Relaxed structures from a DFT study of the ligand transfer F* + Si(CH3)4 → CH3* + SiF(CH3)3, which hands CH3 to a top Ca atom (originally bonded to 7 F) on CaF2(111)

They can include metastable forms and reference structures, such as a clean host or a free molecule. Learned potentials proposed many of the starting structures, and made any amorphous part.

A slab (C4Ca36F72H12Si), relaxed in r2SCAN+rVV10 with the first 24 atoms held:
125
Lattice="13.2681 0 0 6.634 11.4905 0 0 0 27.5" pbc="T T F"
F -0.001 0 6.001
F 6.634 0 6
F 3.317 1.915 6
F 9.951 1.915 6.001
F 6.633 3.83 6
F 13.267 3.83 6.002
F 3.317 5.744 6
F 9.951 5.745 6
F 6.634 7.66 6.001
F 13.268 7.66 6.001
F 9.951 9.575 6.001
F 16.585 9.576 6.001
Ca 2.211 -0.001 6.802
Ca 8.845 0 6.802
Ca 5.528 1.914 6.802
Ca 12.162 1.915 6.802
Ca 2.211 3.83 6.802
Ca 8.845 3.83 6.802
Ca 5.528 5.745 6.802
Ca 12.162 5.745 6.802
Ca 8.845 7.66 6.802
Ca 15.479 7.66 6.802
Ca 5.528 9.575 6.802
Ca 12.162 9.575 6.802
F 4.423 -0.001 7.594
F 11.056 -0.001 7.592
F 1.105 1.914 7.591
F 7.739 1.914 7.593
F 4.423 3.83 7.591
F 11.056 3.83 7.591
F 7.74 5.745 7.591
F 14.374 5.745 7.59
F 4.422 7.66 7.591
F 11.056 7.66 7.592
F 7.74 9.575 7.593
F 14.373 9.576 7.592
F 2.212 -0.001 9.137
F 8.843 0 9.136
F 5.527 1.913 9.136
F 12.161 1.914 9.134
F 2.211 3.829 9.133
F 8.843 3.828 9.135
F 5.529 5.745 9.134
F 12.161 5.745 9.134
F 8.845 7.661 9.135
F 15.479 7.661 9.134
F 5.53 9.575 9.134
F 12.161 9.576 9.137
Ca 11.056 -0.001 9.922
Ca 7.737 1.912 9.928
Ca 14.372 1.914 9.921
Ca 4.423 3.831 9.921
Ca 11.054 3.829 9.923
Ca 7.739 5.745 9.923
Ca 14.374 5.744 9.919
Ca 4.423 7.661 9.922
Ca 11.054 7.66 9.925
Ca 7.742 9.576 9.927
Ca 14.373 9.577 9.925
Ca 11.058 11.487 9.933
F 0.001 -0.001 10.712
F 6.632 -0.001 10.723
F 3.316 1.915 10.711
F 9.948 1.915 10.715
F 6.633 3.828 10.712
F 13.266 3.83 10.709
F 9.948 5.741 10.71
F 16.584 5.748 10.709
F 6.635 7.662 10.714
F 13.268 7.659 10.707
F 9.951 9.575 10.723
F 16.589 9.575 10.71
F 4.418 3.838 12.249
F 14.375 5.739 12.25
F 4.42 0.001 12.273
F 11.059 0 12.253
F 7.736 1.914 12.264
F 14.368 1.92 12.251
F 11.057 3.829 12.256
F 7.736 5.742 12.253
F 11.05 7.648 12.253
F 4.423 7.659 12.255
F 7.741 9.578 12.263
F 14.385 9.575 12.254
Ca 13.263 0.002 13.043
Ca 3.311 1.923 13.035
Ca 9.95 1.914 13.047
Ca 6.632 3.834 13.042
Ca 13.266 3.83 13.044
Ca 3.317 5.746 13.043
Ca 9.948 5.741 13.043
Ca 13.272 7.65 13.027
Ca 6.634 7.66 13.046
Ca 16.588 9.575 13.043
Ca 9.948 9.569 13.065
Ca 13.273 11.488 13.067
F 2.2 0.022 13.843
F 5.512 1.937 13.84
F 12.161 1.915 13.847
F 8.844 3.83 13.845
F 15.477 3.832 13.846
F 5.526 5.746 13.846
F 12.164 5.745 13.847
F 8.839 7.646 13.839
F 15.478 7.657 13.845
F 12.178 9.545 13.799
F 5.528 9.576 13.845
F 15.492 11.488 13.842
H 5.86 0.555 15.739
H 9.809 10.47 15.75
H 10.712 8.927 15.768
H 13.421 10.518 15.78
C 10.281 9.717 16.389
C 12.929 11.28 16.39
H 7.064 0.277 16.994
H 9.491 9.266 16.994
Si 11.607 10.495 17.464
H 3.723 1.101 17.933
H 12.847 8.392 17.922
C 4.193 0.322 18.54
C 12.388 9.173 18.533
H 4.936 0.805 19.179
H 11.648 8.694 19.179
H 13.168 9.589 19.175
H 10.056 11.391 19.189

A slab (C4Ca36F72H12Si), relaxed in r2SCAN+rVV10 with the first 24 atoms held:
125
Lattice="13.2681 0 0 6.634 11.4905 0 0 0 27.5" pbc="T T F"
F -0.001 0 6.001
F 6.634 0 6
F 3.317 1.915 6
F 9.951 1.915 6.001
F 6.633 3.83 6
F 13.267 3.83 6.002
F 3.317 5.744 6
F 9.951 5.745 6
F 6.634 7.66 6.001
F 13.268 7.66 6.001
F 9.951 9.575 6.001
F 16.585 9.576 6.001
Ca 2.211 -0.001 6.802
Ca 8.845 0 6.802
Ca 5.528 1.914 6.802
Ca 12.162 1.915 6.802
Ca 2.211 3.83 6.802
Ca 8.845 3.83 6.802
Ca 5.528 5.745 6.802
Ca 12.162 5.745 6.802
Ca 8.845 7.66 6.802
Ca 15.479 7.66 6.802
Ca 5.528 9.575 6.802
Ca 12.162 9.575 6.802
F 4.423 -0.001 7.594
F 11.056 0 7.591
F 1.106 1.914 7.591
F 7.739 1.914 7.592
F 4.423 3.83 7.591
F 11.056 3.83 7.591
F 7.74 5.745 7.591
F 14.374 5.744 7.59
F 4.422 7.66 7.591
F 11.056 7.66 7.592
F 7.741 9.575 7.593
F 14.373 9.576 7.592
F 2.214 -0.001 9.136
F 8.844 0 9.136
F 5.528 1.913 9.136
F 12.162 1.914 9.134
F 2.212 3.829 9.134
F 8.843 3.827 9.134
F 5.529 5.745 9.134
F 12.162 5.745 9.134
F 8.846 7.661 9.135
F 15.479 7.661 9.133
F 5.531 9.575 9.134
F 12.162 9.575 9.137
Ca 11.058 -0.001 9.922
Ca 1.105 1.914 9.921
Ca 7.738 1.912 9.927
Ca 4.423 3.831 9.921
Ca 11.055 3.829 9.922
Ca 7.74 5.744 9.922
Ca 14.375 5.744 9.918
Ca 4.424 7.661 9.922
Ca 11.054 7.661 9.925
Ca 7.744 9.576 9.927
Ca 14.374 9.578 9.925
Ca 11.059 11.487 9.933
F 6.633 -0.001 10.723
F 3.318 1.915 10.712
F 9.949 1.915 10.714
F 6.633 3.828 10.713
F 13.267 3.831 10.709
F 9.948 5.74 10.709
F 16.585 5.747 10.709
F 6.636 7.661 10.714
F 13.269 7.659 10.708
F 9.952 9.576 10.723
F 16.59 9.575 10.709
F 6.637 11.489 10.711
F 4.422 0.003 12.274
F 11.062 0.001 12.251
F 7.737 1.915 12.264
F 14.369 1.92 12.25
F 4.42 3.837 12.251
F 11.059 3.829 12.256
F 7.737 5.742 12.253
F 14.377 5.739 12.251
F 11.049 7.647 12.253
F 4.424 7.659 12.256
F 7.742 9.577 12.264
F 14.388 9.575 12.255
Ca 13.266 0.002 13.042
Ca 3.313 1.922 13.036
Ca 9.952 1.914 13.046
Ca 6.634 3.832 13.044
Ca 13.267 3.83 13.043
Ca 3.319 5.746 13.044
Ca 9.949 5.742 13.042
Ca 13.273 7.65 13.027
Ca 6.635 7.66 13.046
Ca 16.59 9.575 13.042
Ca 9.948 9.57 13.067
Ca 13.274 11.489 13.067
F 2.201 0.021 13.841
F 5.516 1.933 13.845
F 12.163 1.916 13.847
F 2.211 3.831 13.847
F 8.847 3.83 13.845
F 5.528 5.745 13.847
F 12.165 5.745 13.847
F 8.84 7.646 13.842
F 15.479 7.657 13.846
F 12.177 9.543 13.79
F 5.529 9.575 13.845
F 15.497 11.489 13.838
H 10.686 8.903 15.741
H 13.486 10.462 15.697
H 5.939 0.508 15.763
H 9.893 10.505 15.767
C 10.326 9.711 16.385
C 13.023 11.198 16.36
H 7.184 0.158 16.96
H 9.522 9.305 17.003
Si 11.732 10.369 17.44
H 12.916 8.197 17.666
H 3.947 0.969 18.138
C 12.523 8.944 18.361
C 4.421 0.131 18.655
H 11.804 8.442 19.013
H 13.354 9.283 18.985
H 5.216 0.539 19.285
H 10.307 11.174 19.314

A slab (CCa36F71H3), relaxed in r2SCAN+rVV10 with the first 24 atoms held:
111
Lattice="13.2681 0 0 6.634 11.4905 0 0 0 27.5" pbc="T T F"
F -0.001 0 6.001
F 6.634 0 6
F 3.317 1.915 6
F 9.951 1.915 6.001
F 6.633 3.83 6
F 13.267 3.83 6.002
F 3.317 5.744 6
F 9.951 5.745 6
F 6.634 7.66 6.001
F 13.268 7.66 6.001
F 9.951 9.575 6.001
F 16.585 9.576 6.001
Ca 2.211 -0.001 6.802
Ca 8.845 0 6.802
Ca 5.528 1.914 6.802
Ca 12.162 1.915 6.802
Ca 2.211 3.83 6.802
Ca 8.845 3.83 6.802
Ca 5.528 5.745 6.802
Ca 12.162 5.745 6.802
Ca 8.845 7.66 6.802
Ca 15.479 7.66 6.802
Ca 5.528 9.575 6.802
Ca 12.162 9.575 6.802
F 11.057 0 7.592
F 1.106 1.915 7.591
F 7.74 1.916 7.592
F 4.423 3.83 7.592
F 11.056 3.83 7.591
F 7.739 5.745 7.591
F 14.374 5.744 7.592
F 4.422 7.66 7.591
F 11.057 7.661 7.592
F 7.738 9.575 7.592
F 14.372 9.575 7.593
F 11.057 11.489 7.592
F 2.212 0 9.134
F 8.845 -0.001 9.134
F 5.527 1.914 9.134
F 12.162 1.915 9.135
F 2.214 3.825 9.136
F 8.847 3.834 9.136
F 5.528 5.745 9.135
F 12.161 5.745 9.135
F 8.846 7.66 9.134
F 15.479 7.66 9.134
F 12.162 9.575 9.138
F 18.791 9.575 9.136
Ca 11.055 0 9.924
Ca 1.106 1.913 9.924
Ca 7.741 1.917 9.922
Ca 4.423 3.828 9.924
Ca 11.058 3.831 9.924
Ca 7.74 5.747 9.924
Ca 14.375 5.743 9.923
Ca 11.058 7.662 9.925
Ca 17.688 7.66 9.924
Ca 7.737 9.575 9.922
Ca 14.37 9.575 9.926
Ca 11.058 11.487 9.925
F -0.001 -0.001 10.711
F 6.637 0.005 10.711
F 3.322 1.905 10.721
F 9.951 1.915 10.711
F 6.634 3.83 10.711
F 13.269 3.829 10.712
F 3.317 5.744 10.712
F 9.955 5.754 10.72
F 6.633 7.66 10.711
F 13.271 7.655 10.711
F 9.943 9.575 10.711
F 16.575 9.575 10.719
F 11.056 0 12.254
F 1.105 1.914 12.254
F 7.744 1.922 12.256
F 4.423 3.829 12.254
F 11.057 3.831 12.253
F 7.739 5.746 12.254
F 14.377 5.738 12.256
F 4.422 7.66 12.253
F 11.07 7.686 12.263
F 7.73 9.575 12.256
F 14.344 9.576 12.263
F 11.073 11.462 12.265
Ca 6.644 0.013 13.047
Ca 13.263 0 13.045
Ca 3.319 1.91 13.048
Ca 9.954 1.919 13.045
Ca 6.635 3.834 13.045
Ca 13.27 3.827 13.045
Ca 3.318 5.741 13.045
Ca 9.953 5.749 13.047
Ca 6.628 7.659 13.045
Ca 13.273 7.651 13.05
Ca 9.934 9.573 13.047
Ca 16.58 9.575 13.047
F 2.207 0.002 13.837
F 8.85 0.002 13.838
F 5.528 1.919 13.838
F 12.162 1.915 13.843
F 2.214 3.825 13.843
F 8.848 3.835 13.843
F 5.527 5.745 13.843
F 12.16 5.74 13.839
F 8.841 7.657 13.838
F 15.485 7.659 13.839
F 18.789 9.575 13.843
C 12.161 9.575 14.586
H 11.623 10.425 15.05
H 11.69 8.705 15.082
H 13.145 9.623 15.089
